Relaxed structures from a DFT study of Re on Ga's site in Ga2O3 (C2/m)

They can include metastable forms and reference structures, such as a clean host or a free molecule. Learned potentials proposed many of the starting structures, and made any amorphous part.

A periodic cell (Ga67O102Re, charge +3, net moment 1 μB), relaxed in HSE06:
170
Lattice="-3.3664 -4.563 -11.2802 -1.3865 -12.168 5.6401 -10.8923 6.084 -5.6401" pbc="T T T"
Ga -13.567 1.515 -15.26
O -13.105 -4.563 -13.476
O -13.13 -1.519 -13.486
O -13.09 1.527 -13.489
Ga -10.192 -3.043 -12.932
Ga -10.19 -0.016 -12.945
O -9.213 -4.567 -12.63
O -9.195 -1.524 -12.647
Ga -13.456 -6.075 -12.318
Ga -13.412 -3.045 -12.323
Ga -13.407 0.008 -12.33
O -11.548 -6.084 -11.62
O -5.413 -4.577 -11.647
O -11.537 -3.042 -11.635
O -11.53 0.006 -11.649
O -7.455 -6.099 -10.954
O -13.619 -7.603 -10.903
O -13.596 -4.571 -10.907
O -7.459 -3.055 -10.922
O -13.588 -1.52 -10.921
Ga -5.562 -6.09 -10.276
Ga -11.714 -10.651 -10.242
Ga -11.744 -7.6 -10.249
Ga -11.712 -4.554 -10.233
Ga -5.586 -3.076 -10.224
Ga -11.701 -1.524 -10.227
Ga -11.71 1.514 -10.227
O -9.815 -7.605 -9.888
O -3.664 -6.093 -9.902
O -9.792 -4.554 -9.873
O -9.787 -1.521 -9.903
O -9.779 1.526 -9.939
Ga -8.832 -9.129 -9.755
Ga -8.833 -6.081 -9.756
Ga -8.79 -3.031 -9.618
Ga -8.816 0 -9.6
O -12.035 -12.159 -9.077
O -12.018 -9.112 -9.065
O -5.948 -7.614 -9.113
O -12.023 -6.096 -9.059
O -5.956 -4.605 -9.071
O -12.042 -3.046 -9.068
O -5.936 -1.562 -9.057
O -12.032 0 -9.076
O -12.028 3.039 -9.081
O -8.444 -9.044 -7.868
O -8.446 -6.163 -7.867
O -8.336 -12.183 -7.848
O -8.34 -3.026 -7.833
O -8.337 0.02 -7.838
Ga -5.292 -7.608 -7.432
Ga -5.46 -13.685 -7.298
Ga -5.463 -10.645 -7.311
Ga -11.648 -9.182 -7.301
Ga -11.652 -6.028 -7.295
Ga -5.47 -4.575 -7.306
Ga -11.593 -3.023 -7.295
Ga -5.47 -1.54 -7.283
Ga -11.579 0.008 -7.299
Ga -11.578 3.047 -7.304
O -4.485 -12.157 -6.997
O -10.576 -10.641 -7.022
O -4.458 -9.139 -6.988
O -10.53 -7.604 -6.962
O -4.455 -6.075 -6.993
O -10.587 -4.566 -7.011
O -4.488 -3.065 -6.997
O -10.592 -1.516 -7.001
O -10.588 1.53 -7.016
O -10.589 4.571 -7.027
Ga -8.675 -13.735 -6.697
Re -8.66 -7.604 -6.698
Ga -2.567 -3.045 -6.693
Ga -8.688 -1.476 -6.679
Ga -8.683 1.537 -6.676
Ga -8.705 -10.771 -6.638
Ga -8.718 -4.438 -6.629
O -6.881 -7.6 -6.221
O -6.806 -13.685 -5.996
O -6.843 -10.562 -6.019
O -12.931 -9.112 -6.004
O -12.939 -6.101 -6.002
O -6.848 -4.647 -6.013
O -6.813 -1.534 -5.985
O -6.803 1.526 -5.987
O -8.845 -12.169 -5.257
O -8.882 -9.064 -5.327
O -8.888 -6.142 -5.325
O -2.697 -4.559 -5.287
O -2.722 -1.53 -5.283
O -8.853 0.01 -5.267
O -8.839 3.055 -5.284
O -8.858 -3.039 -5.245
Ga -6.969 -12.236 -4.556
Ga -13.13 -7.603 -4.582
Ga -6.973 -2.983 -4.559
Ga -6.973 0.025 -4.571
Ga -6.949 3.047 -4.588
Ga -6.911 -9.231 -4.501
Ga -6.913 -5.989 -4.505
O -5.067 -15.226 -4.265
O -5.069 -12.169 -4.27
O -5.035 -9.135 -4.295
O -11.187 -7.599 -4.317
O -5.037 -6.09 -4.3
O -11.181 -4.553 -4.292
O -5.068 -3.055 -4.274
O -11.199 -1.507 -4.259
O -5.06 0 -4.273
O -11.19 1.529 -4.259
Ga -4.086 -13.7 -3.979
Ga -4.046 -10.666 -3.98
Ga -4.035 -7.613 -3.995
Ga -4.043 -4.559 -4.004
Ga -10.222 -3.023 -3.95
Ga -4.078 -1.524 -4
Ga -10.199 0.007 -3.97
Ga -10.178 3.041 -3.994
Ga -10.243 -9.115 -3.945
Ga -10.252 -6.077 -3.942
O -7.262 -7.608 -3.529
O -7.333 -10.692 -3.415
O -7.336 -4.527 -3.417
O -7.316 -1.495 -3.414
O -7.301 1.54 -3.42
O -3.611 -13.697 -2.208
O -3.595 -10.663 -2.208
O -9.706 -9.109 -2.211
O -3.602 -7.618 -2.221
O -9.715 -6.076 -2.207
O -3.597 -4.577 -2.233
O -9.746 -3.035 -2.185
O -3.593 -1.529 -2.234
O -3.582 1.504 -2.221
Ga -6.848 -7.609 -1.686
Ga -6.848 -10.666 -1.628
Ga -6.85 -4.549 -1.639
Ga -6.847 -1.513 -1.647
O -5.865 -12.187 -1.373
O -5.862 -9.131 -1.425
O -5.865 -6.083 -1.414
O -11.993 -4.558 -1.376
O -5.854 -3.037 -1.357
Ga -3.956 -12.178 -1.05
Ga -3.938 -9.136 -1.058
Ga -3.932 -6.1 -1.081
Ga -3.92 -3.05 -1.101
Ga -3.928 -0.012 -1.079
Ga -10.07 -7.595 -1.032
Ga -10.089 -4.555 -1.033
O -2.045 -9.134 -0.366
O -8.176 -7.594 -0.379
O -2.044 -6.083 -0.373
O -2.042 -3.048 -0.384
O -8.186 -4.558 -0.344
O -4.102 -10.655 0.35
O -4.099 -7.605 0.342
O -4.094 -4.567 0.318
O -10.235 -6.076 0.367
Ga -2.217 -7.598 1.045
Ga -2.194 -4.577 1.001
Ga -2.224 -10.632 1.053
O -6.422 -9.129 1.357
O -6.423 -6.093 1.381
Ga -5.445 -10.656 1.648
Ga -5.427 -7.62 1.648
O -2.531 -12.162 2.2
O -2.551 -9.117 2.205
O -2.585 -6.062 2.203
Ga -2.086 -12.164 3.98

A periodic cell (Ga67O102Re, charge +2, net moment 2 μB), relaxed in HSE06:
170
Lattice="-3.3664 -4.563 -11.2802 -1.3865 -12.168 5.6401 -10.8923 6.084 -5.6401" pbc="T T T"
Ga -13.567 1.517 -15.258
O -13.102 -4.563 -13.482
O -13.112 -1.519 -13.485
O -13.094 1.527 -13.486
Ga -10.196 -3.043 -12.937
Ga -10.193 -0.008 -12.939
O -9.213 -4.567 -12.644
O -9.201 -1.523 -12.647
Ga -13.445 -6.08 -12.328
Ga -13.424 -3.043 -12.328
Ga -13.42 0.005 -12.33
O -11.548 -6.086 -11.636
O -5.412 -4.572 -11.644
O -11.542 -3.041 -11.642
O -11.536 0.008 -11.646
O -13.611 -7.607 -10.911
O -7.461 -6.092 -10.934
O -13.598 -4.565 -10.918
O -7.459 -3.049 -10.923
O -13.591 -1.518 -10.922
Ga -5.569 -6.089 -10.251
Ga -11.713 -10.648 -10.235
Ga -11.731 -7.596 -10.248
Ga -11.713 -4.55 -10.244
Ga -5.578 -3.062 -10.228
Ga -11.707 -1.519 -10.231
Ga -11.715 1.516 -10.226
O -9.808 -7.595 -9.884
O -3.663 -6.09 -9.904
O -9.798 -4.55 -9.897
O -9.795 -1.518 -9.908
O -9.79 1.518 -9.924
Ga -8.827 -9.119 -9.725
Ga -8.818 -6.068 -9.684
Ga -8.801 -3.03 -9.631
Ga -8.816 -0.003 -9.6
O -12.034 -12.16 -9.073
O -12.027 -9.113 -9.068
O -5.938 -7.613 -9.087
O -12.048 -6.08 -9.082
O -5.935 -4.585 -9.071
O -12.05 -3.039 -9.074
O -5.919 -1.542 -9.068
O -12.044 0.001 -9.073
O -12.036 3.041 -9.074
O -8.4 -6.085 -7.857
O -8.337 -3.019 -7.852
O -8.346 -12.181 -7.843
O -8.426 -9.057 -7.846
O -8.338 0.015 -7.838
Ga -5.371 -7.602 -7.358
Ga -5.453 -13.689 -7.299
Ga -5.449 -10.65 -7.306
Ga -11.643 -9.159 -7.297
Ga -11.646 -6.028 -7.316
Ga -5.463 -4.571 -7.301
Ga -11.596 -3.021 -7.3
Ga -5.463 -1.531 -7.292
Ga -11.584 0.009 -7.297
Ga -11.584 3.047 -7.297
O -4.47 -12.165 -7.006
O -10.584 -10.635 -7.015
O -4.459 -9.132 -6.999
O -10.597 -7.585 -7.004
O -4.456 -6.076 -6.998
O -10.599 -4.554 -7.014
O -4.482 -3.055 -7
O -10.595 -1.512 -7.007
O -10.592 1.528 -7.012
O -10.592 4.568 -7.02
Ga -8.677 -13.729 -6.695
Re -8.696 -7.626 -6.665
Ga -8.701 -4.48 -6.691
Ga -2.565 -3.044 -6.688
Ga -8.687 -1.492 -6.682
Ga -8.683 1.53 -6.672
Ga -8.704 -10.76 -6.628
O -6.827 -7.626 -6.094
O -6.8 -13.686 -6.001
O -6.823 -10.61 -6.02
O -12.939 -9.119 -5.998
O -12.938 -6.093 -6.005
O -6.83 -4.62 -6.002
O -6.806 -1.532 -5.994
O -6.798 1.525 -5.994
O -8.848 -12.177 -5.257
O -8.863 -9.126 -5.283
O -8.889 -6.155 -5.312
O -2.702 -4.559 -5.281
O -8.854 -3.052 -5.272
O -2.719 -1.526 -5.278
O -8.85 0.004 -5.271
O -8.842 3.051 -5.275
Ga -6.954 -12.207 -4.572
Ga -13.12 -7.605 -4.585
Ga -6.968 -3.015 -4.581
Ga -6.965 0.012 -4.581
Ga -6.95 3.045 -4.588
Ga -6.913 -9.181 -4.546
Ga -6.908 -6.031 -4.537
O -5.055 -15.219 -4.267
O -5.05 -12.169 -4.273
O -5.028 -9.131 -4.283
O -11.182 -7.611 -4.304
O -5.027 -6.09 -4.283
O -11.177 -4.562 -4.286
O -5.06 -3.054 -4.27
O -11.19 -1.515 -4.265
O -5.053 -0.003 -4.273
O -11.184 1.524 -4.263
Ga -4.069 -13.697 -3.979
Ga -4.041 -10.66 -3.98
Ga -4.03 -7.612 -3.984
Ga -4.042 -4.559 -3.99
Ga -10.205 -3.034 -3.969
Ga -4.072 -1.526 -3.991
Ga -10.196 0.002 -3.976
Ga -10.186 3.042 -3.984
Ga -10.231 -9.131 -3.942
Ga -10.242 -6.086 -3.941
O -7.272 -7.6 -3.484
O -7.305 -10.667 -3.43
O -7.323 -4.552 -3.429
O -7.307 -1.514 -3.427
O -7.296 1.531 -3.428
O -3.604 -13.695 -2.205
O -3.592 -10.657 -2.205
O -9.715 -9.116 -2.2
O -3.595 -7.614 -2.21
O -9.721 -6.082 -2.199
O -3.594 -4.571 -2.216
O -9.739 -3.042 -2.198
O -3.595 -1.529 -2.221
O -3.586 1.505 -2.217
Ga -6.842 -7.606 -1.671
Ga -6.846 -4.557 -1.651
Ga -6.841 -1.519 -1.656
Ga -6.843 -10.656 -1.645
O -5.859 -12.178 -1.373
O -5.855 -9.128 -1.4
O -5.856 -6.082 -1.388
O -11.99 -4.563 -1.374
O -5.852 -3.044 -1.36
Ga -3.936 -9.134 -1.051
Ga -3.93 -6.095 -1.066
Ga -3.925 -3.045 -1.077
Ga -3.931 -0.012 -1.064
Ga -3.95 -12.175 -1.047
Ga -10.071 -7.6 -1.027
Ga -10.083 -4.557 -1.036
O -2.044 -9.129 -0.364
O -8.175 -7.596 -0.367
O -2.042 -6.081 -0.365
O -2.043 -3.044 -0.37
O -8.181 -4.56 -0.349
O -4.091 -4.563 0.34
O -4.099 -10.652 0.356
O -4.098 -7.603 0.354
O -10.235 -6.079 0.37
Ga -2.215 -10.638 1.048
Ga -2.211 -7.601 1.046
Ga -2.194 -4.569 1.025
O -6.423 -9.127 1.365
O -6.422 -6.084 1.393
Ga -5.444 -10.655 1.651
Ga -5.431 -7.614 1.655
O -2.527 -12.166 2.201
O -2.545 -9.122 2.205
O -2.572 -6.07 2.207
Ga -2.087 -12.167 3.983

A periodic cell (Ga67O102Re, charge +1, net moment 3 μB), relaxed in HSE06:
170
Lattice="-3.3664 -4.563 -11.2802 -1.3865 -12.168 5.6401 -10.8923 6.084 -5.6401" pbc="T T T"
Ga -13.563 1.519 -15.258
O -13.099 -4.564 -13.486
O -13.108 -1.52 -13.485
O -13.097 1.525 -13.485
Ga -10.2 -3.047 -12.941
Ga -10.201 -0.012 -12.942
O -9.209 -1.528 -12.651
O -9.213 -4.568 -12.648
Ga -13.441 -6.083 -12.329
Ga -13.429 -3.044 -12.329
Ga -13.428 0.004 -12.327
O -11.547 -6.088 -11.643
O -5.411 -4.568 -11.642
O -11.544 -3.043 -11.645
O -11.544 0.001 -11.645
O -13.608 -7.607 -10.917
O -7.463 -6.087 -10.92
O -13.599 -4.564 -10.921
O -7.461 -3.046 -10.92
O -13.594 -1.52 -10.92
Ga -11.716 -10.656 -10.241
Ga -11.721 -7.604 -10.242
Ga -5.571 -6.086 -10.238
Ga -11.714 -4.555 -10.243
Ga -5.573 -3.051 -10.231
Ga -11.709 -1.518 -10.233
Ga -11.713 1.52 -10.232
O -9.802 -7.606 -9.891
O -3.66 -6.086 -9.906
O -9.799 -4.554 -9.906
O -9.795 -1.515 -9.913
O -9.793 1.521 -9.918
Ga -8.822 -9.136 -9.658
Ga -8.822 -6.076 -9.659
Ga -8.807 -3.033 -9.629
Ga -8.809 0.001 -9.617
O -12.047 -12.171 -9.075
O -12.057 -9.132 -9.089
O -5.925 -7.606 -9.074
O -12.059 -6.077 -9.089
O -5.921 -4.571 -9.072
O -12.049 -3.039 -9.076
O -5.914 -1.528 -9.075
O -12.047 0.003 -9.075
O -12.036 3.045 -9.076
O -8.346 -12.192 -7.853
O -8.384 -9.152 -7.85
O -8.386 -6.057 -7.851
O -8.348 -3.018 -7.852
O -8.346 0.014 -7.846
Ga -5.451 -13.689 -7.3
Ga -5.45 -10.649 -7.301
Ga -11.635 -9.157 -7.317
Ga -5.397 -7.605 -7.324
Ga -11.637 -6.053 -7.316
Ga -5.453 -4.563 -7.3
Ga -11.596 -3.031 -7.3
Ga -5.457 -1.523 -7.299
Ga -11.592 0.006 -7.298
Ga -11.593 3.045 -7.296
O -10.653 -7.604 -7.056
O -4.465 -12.168 -7.009
O -10.602 -10.649 -7.013
O -4.454 -9.134 -7.005
O -4.454 -6.075 -7.005
O -10.606 -4.56 -7.012
O -4.47 -3.044 -7.007
O -10.601 -1.515 -7.011
O -10.601 1.526 -7.011
O -10.6 4.565 -7.018
Ga -8.682 -13.716 -6.691
Ga -8.692 -10.719 -6.682
Ga -8.698 -4.491 -6.682
Ga -2.557 -3.041 -6.685
Ga -8.69 -1.495 -6.687
Ga -8.689 1.527 -6.679
Re -8.697 -7.605 -6.636
O -6.797 -13.69 -6.003
O -6.805 -10.634 -6.005
O -12.941 -9.126 -6.002
O -6.77 -7.604 -6.02
O -12.944 -6.083 -6.002
O -6.808 -4.577 -6.005
O -6.802 -1.523 -6.002
O -6.799 1.522 -5.999
O -8.848 -12.169 -5.276
O -8.85 -9.131 -5.267
O -8.853 -6.078 -5.268
O -2.705 -4.56 -5.277
O -8.853 -3.04 -5.275
O -2.713 -1.522 -5.275
O -8.852 0.003 -5.276
O -8.849 3.044 -5.276
Ga -6.953 -12.185 -4.589
Ga -6.916 -9.159 -4.555
Ga -13.106 -7.603 -4.594
Ga -6.917 -6.054 -4.557
Ga -6.956 -3.028 -4.591
Ga -6.961 0.004 -4.589
Ga -6.958 3.039 -4.591
O -5.048 -15.214 -4.267
O -5.043 -12.169 -4.269
O -5.023 -9.131 -4.27
O -11.172 -7.602 -4.303
O -5.025 -6.085 -4.27
O -11.184 -4.555 -4.277
O -5.046 -3.047 -4.269
O -11.187 -1.515 -4.269
O -5.048 -0.004 -4.27
O -11.186 1.525 -4.265
Ga -4.059 -13.694 -3.979
Ga -4.039 -10.658 -3.978
Ga -10.22 -9.127 -3.954
Ga -4.033 -7.608 -3.978
Ga -10.223 -6.074 -3.954
Ga -4.042 -4.558 -3.979
Ga -10.202 -3.033 -3.975
Ga -4.06 -1.523 -3.982
Ga -10.197 0.004 -3.979
Ga -10.192 3.043 -3.981
O -7.28 -7.606 -3.453
O -7.297 -10.659 -3.429
O -7.298 -4.553 -3.431
O -7.3 -1.519 -3.435
O -7.299 1.521 -3.432
O -3.597 -13.691 -2.204
O -3.591 -10.653 -2.202
O -9.729 -9.119 -2.2
O -3.592 -7.608 -2.203
O -9.731 -6.083 -2.2
O -3.592 -4.565 -2.205
O -9.738 -3.042 -2.204
O -3.593 -1.527 -2.209
O -3.59 1.508 -2.211
Ga -6.839 -7.605 -1.661
Ga -6.838 -4.559 -1.653
Ga -6.839 -1.522 -1.662
Ga -6.84 -10.651 -1.648
O -5.854 -12.172 -1.37
O -5.85 -9.127 -1.383
O -5.851 -6.083 -1.38
O -11.99 -4.564 -1.373
O -5.849 -3.041 -1.362
Ga -3.932 -6.088 -1.051
Ga -3.931 -3.045 -1.054
Ga -3.932 -0.008 -1.054
Ga -3.944 -12.171 -1.044
Ga -3.934 -9.129 -1.047
Ga -10.077 -7.602 -1.034
Ga -10.079 -4.559 -1.041
O -2.045 -9.126 -0.363
O -8.182 -7.604 -0.366
O -2.045 -6.081 -0.362
O -8.183 -4.562 -0.362
O -2.045 -3.042 -0.361
O -4.1 -10.648 0.362
O -4.098 -7.605 0.359
O -10.24 -6.088 0.362
O -4.098 -4.564 0.359
Ga -2.213 -10.641 1.048
Ga -2.209 -7.602 1.048
Ga -2.205 -4.565 1.042
O -6.431 -9.133 1.365
O -6.433 -6.095 1.371
Ga -5.444 -10.653 1.657
Ga -5.442 -7.617 1.65
O -2.53 -12.167 2.203
O -2.544 -9.123 2.205
O -2.554 -6.079 2.208
Ga -2.087 -12.167 3.983

A periodic cell (Ga67O102Re, charge +3, net moment 1 μB), relaxed in DD-r2SCAN (26.5% exact exchange):
170
Lattice="-3.3153 -4.5262 -11.2031 -1.3831 -12.0698 5.6015 -10.7797 6.0349 -5.6015" pbc="T T T"
Ga -13.405 1.505 -15.154
O -12.947 -4.525 -13.383
O -12.97 -1.505 -13.392
O -12.93 1.518 -13.395
Ga -10.074 -0.015 -12.855
Ga -10.076 -3.018 -12.843
O -9.082 -1.511 -12.563
O -9.099 -4.53 -12.547
Ga -13.302 -6.025 -12.233
Ga -13.261 -3.019 -12.237
Ga -13.256 0.01 -12.243
O -5.336 -4.538 -11.561
O -11.403 -3.017 -11.551
O -11.396 0.009 -11.564
O -11.413 -6.034 -11.537
O -7.365 -6.049 -10.882
O -7.37 -3.03 -10.851
O -13.471 -7.54 -10.831
O -13.448 -4.532 -10.835
O -13.441 -1.506 -10.849
Ga -11.585 -10.566 -10.172
Ga -11.612 -7.537 -10.18
Ga -5.492 -6.04 -10.201
Ga -11.583 -4.515 -10.164
Ga -5.515 -3.049 -10.155
Ga -11.572 -1.51 -10.156
Ga -11.582 1.503 -10.155
O -9.67 1.515 -9.867
O -9.703 -7.543 -9.81
O -3.613 -6.042 -9.829
O -9.683 -4.515 -9.803
O -9.679 -1.507 -9.832
Ga -8.726 -9.058 -9.687
Ga -8.727 -6.028 -9.689
Ga -8.684 -3.004 -9.552
Ga -8.709 0.001 -9.534
O -11.912 -12.06 -9.012
O -11.895 -9.037 -9.004
O -5.886 -7.551 -9.041
O -11.9 -6.046 -8.999
O -5.891 -4.566 -9.006
O -11.919 -3.02 -9.005
O -5.87 -1.547 -8.995
O -11.909 0.001 -9.011
O -11.903 3.016 -9.016
O -8.235 -12.085 -7.795
O -8.336 -8.977 -7.816
O -8.339 -6.105 -7.815
O -8.239 -2.999 -7.781
O -8.234 0.021 -7.784
Ga -5.237 -7.544 -7.369
Ga -5.4 -10.56 -7.258
Ga -11.536 -9.111 -7.253
Ga -5.407 -4.534 -7.254
Ga -11.458 3.024 -7.251
Ga -5.398 -13.575 -7.247
Ga -11.54 -5.974 -7.248
Ga -11.474 -2.997 -7.245
Ga -5.409 -1.524 -7.234
Ga -11.46 0.009 -7.247
O -4.424 -12.06 -6.951
O -10.461 -10.552 -6.976
O -10.473 -4.529 -6.966
O -4.428 -3.035 -6.952
O -10.477 -1.502 -6.955
O -10.472 1.518 -6.969
O -10.472 4.535 -6.979
O -4.399 -9.065 -6.941
O -10.422 -7.542 -6.917
O -4.396 -6.022 -6.946
Re -8.57 -7.541 -6.658
Ga -8.578 -13.624 -6.65
Ga -8.607 -10.685 -6.594
Ga -8.62 -4.399 -6.586
Ga -2.528 -3.017 -6.644
Ga -8.591 -1.462 -6.632
Ga -8.586 1.525 -6.628
O -6.797 -7.537 -6.157
O -6.726 -13.574 -5.951
O -6.763 -10.48 -5.974
O -12.795 -9.036 -5.956
O -12.803 -6.051 -5.954
O -6.769 -4.603 -5.969
O -6.734 -1.52 -5.941
O -6.724 1.515 -5.942
O -8.786 -8.996 -5.29
O -8.792 -6.085 -5.289
O -2.663 -4.521 -5.252
O -8.753 -12.072 -5.225
O -8.767 -3.012 -5.214
O -2.687 -1.516 -5.248
O -8.761 0.012 -5.234
O -8.748 3.032 -5.249
Ga -6.875 3.023 -4.556
Ga -6.894 -12.133 -4.526
Ga -6.84 -9.151 -4.473
Ga -12.996 -7.54 -4.549
Ga -6.843 -5.945 -4.478
Ga -6.898 -2.961 -4.53
Ga -6.898 0.025 -4.541
O -4.981 -9.059 -4.262
O -11.07 -7.535 -4.285
O -4.983 -6.042 -4.268
O -11.068 -4.514 -4.259
O -5.011 -15.101 -4.231
O -5.012 -12.068 -4.238
O -5.012 -3.032 -4.242
O -11.086 -1.491 -4.226
O -5.005 -0.001 -4.24
O -11.078 1.519 -4.224
Ga -3.994 -10.577 -3.951
Ga -3.983 -7.551 -3.965
Ga -3.992 -4.524 -3.975
Ga -4.027 -1.513 -3.971
Ga -10.068 3.019 -3.963
Ga -4.032 -13.587 -3.95
Ga -10.13 -9.042 -3.916
Ga -10.139 -6.024 -3.913
Ga -10.111 -2.995 -3.922
Ga -10.089 0.01 -3.941
O -7.197 -7.545 -3.499
O -7.263 -10.603 -3.392
O -7.266 -4.491 -3.396
O -7.246 -1.484 -3.392
O -7.233 1.528 -3.396
O -3.56 -13.583 -2.192
O -3.545 -10.576 -2.192
O -9.6 -9.034 -2.194
O -3.552 -7.556 -2.205
O -9.607 -6.026 -2.19
O -3.549 -4.54 -2.216
O -9.637 -3.009 -2.17
O -3.544 -1.517 -2.218
O -3.534 1.492 -2.205
Ga -6.784 -7.546 -1.675
Ga -6.784 -10.577 -1.619
Ga -6.785 -4.512 -1.631
Ga -6.782 -1.501 -1.638
O -5.803 -12.086 -1.366
O -5.799 -9.056 -1.416
O -5.802 -6.033 -1.405
O -11.872 -4.521 -1.368
O -5.792 -3.012 -1.349
Ga -3.89 -6.05 -1.072
Ga -3.877 -3.025 -1.091
Ga -3.884 -0.011 -1.07
Ga -3.914 -12.078 -1.04
Ga -3.895 -9.062 -1.048
Ga -9.969 -7.533 -1.023
Ga -9.987 -4.517 -1.025
O -2.02 -9.059 -0.359
O -8.092 -7.532 -0.37
O -2.019 -6.033 -0.364
O -2.017 -3.022 -0.373
O -8.102 -4.52 -0.338
O -4.064 -10.568 0.345
O -4.062 -7.543 0.337
O -4.056 -4.528 0.314
O -10.139 -6.026 0.362
Ga -2.203 -10.544 1.047
Ga -2.197 -7.535 1.038
Ga -2.176 -4.537 0.999
O -6.365 -9.056 1.351
O -6.365 -6.045 1.376
Ga -5.39 -10.571 1.638
Ga -5.372 -7.56 1.638
O -2.514 -12.062 2.188
O -2.537 -9.041 2.192
O -2.572 -6.011 2.191
Ga -2.075 -12.065 3.955

A periodic cell (Ga67O102Re, charge +2, net moment 2 μB), relaxed in DD-r2SCAN (26.5% exact exchange):
170
Lattice="-3.3153 -4.5262 -11.2031 -1.3831 -12.0698 5.6015 -10.7797 6.0349 -5.6015" pbc="T T T"
Ga -13.407 1.505 -15.152
O -12.946 -4.525 -13.39
O -12.957 -1.505 -13.392
O -12.937 1.517 -13.393
Ga -10.079 -0.008 -12.85
Ga -10.082 -3.019 -12.848
O -9.101 -4.53 -12.56
O -9.091 -1.511 -12.563
Ga -13.294 -6.03 -12.242
Ga -13.274 -3.017 -12.243
Ga -13.269 0.007 -12.244
O -11.415 -6.037 -11.553
O -5.338 -4.535 -11.56
O -11.41 -3.015 -11.558
O -11.404 0.009 -11.561
O -7.374 -6.042 -10.863
O -7.372 -3.025 -10.852
O -13.446 -1.504 -10.85
O -13.465 -7.545 -10.84
O -13.453 -4.527 -10.847
Ga -11.586 -10.562 -10.166
Ga -11.602 -7.534 -10.179
Ga -5.501 -6.039 -10.179
Ga -11.586 -4.512 -10.174
Ga -5.508 -3.036 -10.158
Ga -11.58 -1.506 -10.161
Ga -11.588 1.505 -10.155
O -9.683 1.506 -9.853
O -9.699 -7.534 -9.809
O -3.613 -6.04 -9.831
O -9.691 -4.511 -9.828
O -9.688 -1.504 -9.837
Ga -8.723 -9.048 -9.657
Ga -8.715 -6.016 -9.619
Ga -8.696 -3.004 -9.564
Ga -8.71 -0.003 -9.534
O -11.914 -12.062 -9.009
O -11.907 -9.039 -9.008
O -5.876 -7.55 -9.02
O -11.928 -6.03 -9.021
O -5.872 -4.547 -9.008
O -11.929 -3.014 -9.011
O -5.856 -1.529 -9.005
O -11.923 0.001 -9.009
O -11.913 3.018 -9.01
O -8.247 -12.084 -7.79
O -8.32 -8.993 -7.796
O -8.299 -6.029 -7.808
O -8.239 -2.993 -7.799
O -8.238 0.016 -7.784
Ga -5.389 -10.564 -7.254
Ga -5.309 -7.539 -7.303
Ga -11.534 -5.977 -7.268
Ga -5.403 -4.531 -7.251
Ga -5.393 -13.578 -7.249
Ga -11.531 -9.086 -7.249
Ga -11.479 -2.996 -7.249
Ga -5.404 -1.516 -7.243
Ga -11.468 0.01 -7.246
Ga -11.467 3.023 -7.245
O -4.413 -12.067 -6.96
O -10.471 -10.547 -6.97
O -4.402 -9.058 -6.952
O -10.492 -7.523 -6.96
O -4.398 -6.023 -6.953
O -10.486 -4.518 -6.968
O -4.424 -3.027 -6.955
O -10.481 -1.5 -6.961
O -10.478 1.517 -6.966
O -10.478 4.532 -6.973
Ga -8.582 -13.618 -6.647
Ga -8.609 -10.673 -6.585
Re -8.604 -7.565 -6.625
Ga -8.606 -4.442 -6.645
Ga -2.528 -3.017 -6.64
Ga -8.592 -1.479 -6.636
Ga -8.588 1.518 -6.625
O -6.722 -13.576 -5.956
O -6.746 -10.525 -5.974
O -12.805 -9.044 -5.951
O -6.744 -7.558 -6.041
O -12.804 -6.043 -5.958
O -6.752 -4.577 -5.959
O -6.729 -1.518 -5.95
O -6.721 1.513 -5.948
O -8.793 -6.097 -5.275
O -8.758 -12.08 -5.225
O -8.772 -9.058 -5.248
O -2.67 -4.522 -5.247
O -8.765 -3.025 -5.24
O -2.686 -1.513 -5.244
O -8.76 0.005 -5.238
O -8.752 3.027 -5.242
Ga -12.988 -7.543 -4.553
Ga -6.896 -2.991 -4.551
Ga -6.879 3.02 -4.556
Ga -6.882 -12.107 -4.542
Ga -6.843 -9.107 -4.512
Ga -6.839 -5.985 -4.509
Ga -6.893 0.011 -4.55
O -11.067 -7.547 -4.272
O -4.975 -6.042 -4.251
O -11.066 -4.523 -4.253
O -5.002 -15.095 -4.234
O -4.996 -12.069 -4.24
O -4.974 -9.057 -4.25
O -5.006 -3.03 -4.238
O -11.079 -1.501 -4.232
O -5 -0.003 -4.24
O -11.075 1.514 -4.228
Ga -4.018 -13.585 -3.95
Ga -3.99 -10.573 -3.951
Ga -3.979 -7.551 -3.955
Ga -3.992 -4.523 -3.961
Ga -4.022 -1.514 -3.963
Ga -10.078 3.019 -3.955
Ga -10.122 -9.057 -3.913
Ga -10.13 -6.034 -3.913
Ga -10.097 -3.007 -3.941
Ga -10.088 0.004 -3.947
O -7.207 -7.54 -3.457
O -7.238 -10.582 -3.405
O -7.256 -4.516 -3.407
O -7.24 -1.502 -3.404
O -7.23 1.518 -3.403
O -3.556 -13.583 -2.189
O -3.544 -10.571 -2.189
O -9.611 -9.042 -2.183
O -3.548 -7.552 -2.194
O -9.616 -6.032 -2.184
O -3.548 -4.534 -2.201
O -9.634 -3.017 -2.183
O -3.548 -1.516 -2.206
O -3.539 1.493 -2.202
Ga -6.78 -7.544 -1.66
Ga -6.781 -10.569 -1.633
Ga -6.784 -4.52 -1.642
Ga -6.778 -1.507 -1.647
O -5.799 -12.079 -1.366
O -5.795 -9.054 -1.392
O -5.796 -6.032 -1.381
O -11.871 -4.526 -1.367
O -5.792 -3.019 -1.353
Ga -3.889 -6.045 -1.057
Ga -3.884 -3.021 -1.068
Ga -3.889 -0.011 -1.056
Ga -3.909 -12.075 -1.037
Ga -3.896 -9.059 -1.042
Ga -9.973 -7.538 -1.018
Ga -9.983 -4.52 -1.028
O -2.022 -9.055 -0.356
O -8.094 -7.535 -0.359
O -2.02 -6.032 -0.357
O -2.02 -3.019 -0.361
O -8.099 -4.523 -0.343
O -4.062 -7.541 0.349
O -4.055 -4.525 0.334
O -4.064 -10.565 0.351
O -10.141 -6.03 0.364
Ga -2.197 -10.551 1.042
Ga -2.193 -7.538 1.04
Ga -2.178 -4.531 1.021
O -6.368 -9.055 1.359
O -6.366 -6.037 1.385
Ga -5.391 -10.569 1.641
Ga -5.378 -7.555 1.644
O -2.514 -12.067 2.188
O -2.533 -9.047 2.191
O -2.56 -6.02 2.194
Ga -2.078 -12.068 3.957
